Relaxed structures: F-43m GaSb(110) on I41/amd TiO2(101)

3 cells of GaSb(110) on 4 of TiO2(101), with [1-1-2] along [010]; the film is strained by +1.2% and −3.2% in the plane and +0.6% along its normal. The learned potential PET-MAD placed the film on the substrate, for up to three pairs of terminations. DFT then relaxed up to 6 Å on each side of the interface, with the rest of the substrate held and the rest of the film rigid, and the same atoms of each slab alone.

The interface (33 Ga, 96 O, 33 Sb and 48 Ti atoms), relaxed in r2SCAN+rVV10:
210
Lattice="-7.5706 0 0 0 -10.2416 0 0 0 57.6" pbc="T T F"
O -3.79 -9.292 6.843
O -0.004 -9.292 6.843
O -5.682 -4.171 6.843
O -1.897 -4.171 6.843
O -5.68 -7.179 7.476
O -1.895 -7.179 7.476
O -3.788 -2.058 7.476
O -0.002 -2.058 7.476
Ti -3.789 -7.681 7.698
Ti -0.004 -7.681 7.698
Ti -5.682 -2.56 7.698
Ti -1.896 -2.56 7.698
O -3.788 -5.726 8.248
O -0.003 -5.726 8.248
O -5.681 -0.605 8.248
O -1.896 -0.605 8.248
Ti -5.687 -5.349 8.266
Ti -1.901 -5.349 8.266
Ti -3.794 -0.228 8.266
Ti -0.009 -0.228 8.266
O -3.787 -8.616 9.207
O -0.002 -8.616 9.207
O -5.68 -3.495 9.207
O -1.895 -3.495 9.207
O -5.679 -5.74 10.305
O -1.894 -5.74 10.305
O -3.787 -0.619 10.305
O -0.001 -0.619 10.305
Ti -7.567 -9.104 11.102
Ti -3.781 -9.104 11.102
Ti -5.674 -3.983 11.102
Ti -1.889 -3.983 11.102
O -5.678 -8.701 11.228
O -1.893 -8.701 11.228
O -3.785 -3.581 11.228
O 0 -3.581 11.228
O -3.785 -7.223 11.783
O 0 -7.223 11.783
O -5.678 -2.102 11.783
O -1.893 -2.102 11.783
Ti -5.678 -6.856 11.929
Ti -1.893 -6.856 11.929
Ti -3.785 -1.735 11.929
Ti 0 -1.735 11.929
O -3.785 -10.133 12.662
O 0 -10.133 12.662
O -5.678 -5.012 12.662
O -1.893 -5.012 12.662
O -5.678 -7.189 13.834
O -1.893 -7.189 13.834
O -3.785 -2.068 13.834
O 0 -2.068 13.834
Ti -5.678 -5.345 14.567
Ti -1.893 -5.345 14.567
Ti -3.785 -0.224 14.567
Ti 0 -0.224 14.567
O -5.678 -10.099 14.713
O -1.893 -10.099 14.713
O -3.785 -4.978 14.713
O 0 -4.978 14.713
O -3.785 -8.622 15.3
O 0 -8.622 15.3
O -5.678 -3.501 15.3
O -1.893 -3.501 15.3
Ti -5.678 -8.255 15.446
Ti -1.893 -8.255 15.446
Ti -3.785 -3.134 15.446
Ti 0 -3.134 15.446
O -5.678 -6.411 16.18
O -1.893 -6.411 16.18
O -3.785 -1.291 16.18
O 0 -1.291 16.18
O -5.678 -8.588 17.351
O -1.893 -8.588 17.351
O -3.785 -3.467 17.351
O 0 -3.467 17.351
Ti -5.678 -6.744 18.084
Ti -1.893 -6.744 18.084
Ti -3.785 -1.623 18.084
Ti 0 -1.623 18.084
O -3.785 -6.377 18.23
O 0 -6.377 18.23
O -5.678 -1.256 18.23
O -1.893 -1.256 18.23
O -3.785 -10.021 18.818
O 0 -10.021 18.818
O -5.678 -4.9 18.818
O -1.893 -4.9 18.818
Ti -5.678 -9.654 18.964
Ti -1.893 -9.654 18.964
Ti -3.785 -4.533 18.964
Ti 0 -4.533 18.964
O -5.678 -7.81 19.697
O -1.893 -7.81 19.697
O -3.785 -2.69 19.697
O 0 -2.69 19.697
O -5.678 -9.987 20.868
O -1.893 -9.987 20.868
O -3.785 -4.866 20.868
O 0 -4.866 20.868
Ti -5.678 -8.143 21.602
Ti -1.893 -8.143 21.602
Ti -3.785 -3.022 21.602
Ti 0 -3.022 21.602
O -1.897 -2.671 21.742
O -3.785 -7.789 21.802
O 0 -7.793 21.763
O -5.676 -2.679 21.771
O -5.662 -6.303 22.339
O -7.567 -1.181 22.313
O -1.903 -6.313 22.366
Ti -3.786 -5.959 22.427
Ti 0 -5.909 22.444
O -3.788 -1.198 22.359
Ti -5.681 -0.817 22.435
Ti -1.888 -0.819 22.403
O -3.776 -4.066 23.216
O -0.034 -4.117 23.241
O -5.679 -9.275 23.27
O -1.895 -9.277 23.254
O -7.509 -6.352 24.326
O -1.833 -1.29 24.345
O -5.723 -1.277 24.427
O -3.798 -6.197 24.504
Ti -3.804 -4.354 24.973
Ti -5.717 -9.659 25.135
Ti -1.841 -9.654 25.127
Ti -0.005 -4.538 25.207
O -7.564 -9.404 25.388
O -3.783 -9.415 25.373
O -5.667 -4.162 25.353
O -1.939 -4.182 25.381
O -1.845 -7.842 25.739
O -5.691 -7.846 25.799
Ti -3.776 -7.537 25.82
Ti -1.885 -2.259 25.84
Ti -0.011 -7.315 25.897
O -3.785 -2.618 25.917
Ti -5.699 -2.25 25.963
O -0.015 -2.727 26.081
O -0.068 -5.656 26.664
O -1.932 -0.634 26.818
O -5.763 -0.65 26.952
O -3.67 -6.945 27.438
Ga -6.477 -0.122 28.629
Sb -6.995 -7.832 28.705
Sb -4.744 -4.078 28.657
Sb -1.442 -1.03 28.809
Ga -4.659 -6.67 28.984
Ga -2.255 -3.516 29.144
Sb -3.141 -7.711 30.904
Ga -0.595 -7.056 30.909
Sb -0.58 -4.415 30.947
Sb -5.521 -0.955 30.946
Ga -3.032 -0.087 30.855
Ga -5.629 -3.531 31.028
Sb -6.884 -7.745 33.105
Ga -4.35 -6.996 33.115
Sb -4.349 -4.387 33.136
Ga -1.837 -3.55 33.107
Sb -1.787 -0.93 33.053
Ga -6.835 -0.094 33.085
Sb -3.077 -7.769 35.272
Ga -0.56 -6.959 35.271
Sb -0.554 -4.355 35.272
Ga -5.607 -3.545 35.271
Sb -5.601 -0.941 35.272
Ga -3.083 -0.131 35.271
Sb -6.863 -7.769 37.444
Ga -4.345 -6.959 37.444
Sb -4.339 -4.355 37.444
Ga -1.822 -3.545 37.444
Sb -1.816 -0.941 37.444
Ga -6.869 -0.131 37.444
Sb -3.077 -7.769 39.617
Ga -0.56 -6.959 39.616
Sb -0.554 -4.355 39.617
Ga -5.607 -3.545 39.616
Sb -5.601 -0.941 39.617
Ga -3.083 -0.131 39.616
Sb -6.863 -7.769 41.789
Ga -4.345 -6.959 41.789
Sb -4.339 -4.355 41.789
Ga -1.822 -3.545 41.789
Sb -1.816 -0.941 41.789
Ga -6.869 -0.131 41.789
Sb -3.077 -7.769 43.962
Ga -0.56 -6.959 43.961
Sb -0.554 -4.355 43.962
Ga -5.607 -3.545 43.961
Sb -5.601 -0.941 43.962
Ga -3.083 -0.131 43.961
Ga -4.357 -6.954 46.117
Ga -1.833 -3.54 46.117
Ga -6.88 -0.127 46.117
Sb -6.882 -7.757 46.153
Sb -4.359 -4.343 46.153
Sb -1.835 -0.929 46.153
Sb -3.067 -7.776 48.269
Sb -0.544 -4.362 48.269
Sb -5.591 -0.948 48.269
Ga -0.532 -6.977 48.403
Ga -5.579 -3.563 48.403
Ga -3.055 -0.149 48.403
Ga -7.246 -10.09 49.958
Ga -4.723 -6.676 49.958
Ga -2.199 -3.262 49.958
Sb -7.026 -7.625 50.76
Sb -4.502 -4.211 50.76
Sb -1.979 -0.797 50.76

The strained slab of F-43m GaSb(110) alone (33 Ga and 33 Sb atoms), relaxed in r2SCAN+rVV10:
66
Lattice="-7.5706 0 0 0 -10.2416 0 0 0 35.84" pbc="T T F"
Sb -7.014 -7.614 6.785
Sb -4.49 -4.2 6.786
Sb -1.967 -0.786 6.785
Ga -7.22 -10.085 7.564
Ga -4.696 -6.671 7.565
Ga -2.172 -3.257 7.564
Ga -0.519 -6.974 9.144
Ga -5.565 -3.561 9.144
Ga -3.042 -0.147 9.144
Sb -3.051 -7.772 9.27
Sb -0.527 -4.358 9.27
Sb -5.574 -0.944 9.27
Sb -6.873 -7.752 11.38
Ga -4.345 -6.949 11.427
Sb -4.349 -4.338 11.38
Ga -1.821 -3.535 11.427
Sb -1.826 -0.924 11.38
Ga -6.868 -0.121 11.427
Sb -3.067 -7.764 13.576
Ga -0.549 -6.954 13.576
Sb -0.543 -4.35 13.576
Ga -5.596 -3.54 13.576
Sb -5.591 -0.936 13.576
Ga -3.073 -0.126 13.576
Sb -6.852 -7.764 15.749
Ga -4.335 -6.954 15.748
Sb -4.329 -4.35 15.749
Ga -1.811 -3.54 15.748
Sb -1.805 -0.936 15.749
Ga -6.858 -0.126 15.748
Sb -3.067 -7.764 17.921
Ga -0.549 -6.954 17.921
Sb -0.543 -4.35 17.921
Ga -5.596 -3.54 17.921
Sb -5.591 -0.936 17.921
Ga -3.073 -0.126 17.921
Sb -6.852 -7.764 20.094
Ga -4.335 -6.954 20.093
Sb -4.329 -4.35 20.094
Ga -1.811 -3.54 20.093
Sb -1.805 -0.936 20.094
Ga -6.858 -0.126 20.093
Sb -3.067 -7.764 22.267
Ga -0.549 -6.954 22.266
Sb -0.543 -4.35 22.267
Ga -5.596 -3.54 22.266
Sb -5.591 -0.936 22.267
Ga -3.073 -0.126 22.266
Ga -4.346 -6.949 24.421
Ga -1.823 -3.536 24.421
Ga -6.87 -0.122 24.421
Sb -6.872 -7.752 24.458
Sb -4.348 -4.338 24.458
Sb -1.825 -0.924 24.458
Sb -3.057 -7.771 26.573
Sb -0.533 -4.357 26.573
Sb -5.58 -0.943 26.573
Ga -0.521 -6.972 26.708
Ga -5.568 -3.558 26.708
Ga -3.045 -0.145 26.708
Ga -7.236 -10.085 28.263
Ga -4.712 -6.671 28.263
Ga -2.189 -3.257 28.263
Sb -7.015 -7.62 29.064
Sb -4.492 -4.206 29.064
Sb -1.968 -0.792 29.064
